Relaxed point defects in OsSbTe (P21/c)

Each is one defect in a periodic cell, named by the atoms that it adds and removes. Nearby atoms may have rearranged, and its site needn't be the most stable one. Unless it was free, the lattice is the bulk crystal's, which may come from another functional.

One Te vacancy (Os24Sb24Te23), relaxed in r2SCAN+rVV10:
71
Lattice="1.1465 0 12.3313 9.374 -6.5641 -6.1484 19.8945 0 0.0344" pbc="T T T"
Sb 14.542 -5.603 -5.088
Sb 21.168 -5.605 -5.074
Sb 27.899 -5.613 -4.946
Os 16.958 -6.557 -4.842
Os 23.582 -6.562 -4.836
Te 16.615 -5.714 -2.294
Te 23.246 -5.717 -2.287
Sb 13.117 -4.275 -2.046
Sb 6.505 -4.221 -2.018
Sb 19.79 -4.237 -1.994
Os 15.557 -3.29 -1.77
Os 22.209 -3.286 -1.761
Os 8.87 -3.196 -1.775
Te 11.255 -2.441 -0.757
Te 4.636 -2.43 -0.75
Te 17.905 -2.427 -0.723
Te 8.628 -4.123 0.744
Te 15.236 -4.129 0.777
Te 21.879 -4.127 0.796
Sb 11.751 -5.615 0.982
Sb 18.422 -5.597 1.081
Sb 25.071 -5.605 1.096
Os 14.193 -6.554 1.291
Os 20.843 -6.552 1.315
Os 27.494 -6.558 1.33
Os 1.039 -0.029 1.294
Os 10.947 -3.283 1.806
Os 17.584 -3.269 1.827
Os 24.226 -3.285 1.831
Sb 6.745 -2.33 2.039
Sb 13.359 -2.326 2.049
Sb 20.002 -2.302 2.066
Te 3.305 -0.855 2.314
Te 9.916 -0.854 2.345
Te 16.551 -0.836 2.348
Te 13.861 -5.71 3.846
Te 20.512 -5.717 3.863
Te 27.144 -5.72 3.904
Sb 10.425 -4.247 4.158
Sb 17.037 -4.241 4.156
Sb 23.687 -4.246 4.177
Os 6.21 -3.296 4.377
Os 12.837 -3.285 4.395
Os 19.463 -3.277 4.401
Os 2.963 -0.06 4.81
Os 9.578 -0.002 4.893
Os 16.233 -0.006 4.897
Os 29.474 -6.56 4.962
Sb 5.344 -0.961 5.098
Sb 11.989 -0.963 5.13
Sb 18.597 -1.005 5.182
Te 8.542 -2.438 5.427
Te 15.166 -2.437 5.432
Te 21.8 -2.438 5.431
Te 12.512 -4.14 6.985
Te 19.137 -4.135 6.965
Te 25.783 -4.135 6.969
Os 8.212 -3.263 7.988
Os 14.85 -3.267 7.979
Os 21.469 -3.276 7.995
Sb 10.616 -2.304 8.206
Sb 17.261 -2.323 8.231
Sb 23.884 -2.32 8.224
Te 7.153 -0.839 8.485
Te 13.806 -0.844 8.506
Te 20.445 -0.839 8.539
Os 6.821 -0.002 11.04
Os 13.461 -0.007 11.062
Sb 2.622 -0.954 11.296
Sb 15.871 -0.968 11.304
Sb 9.238 -0.929 11.29
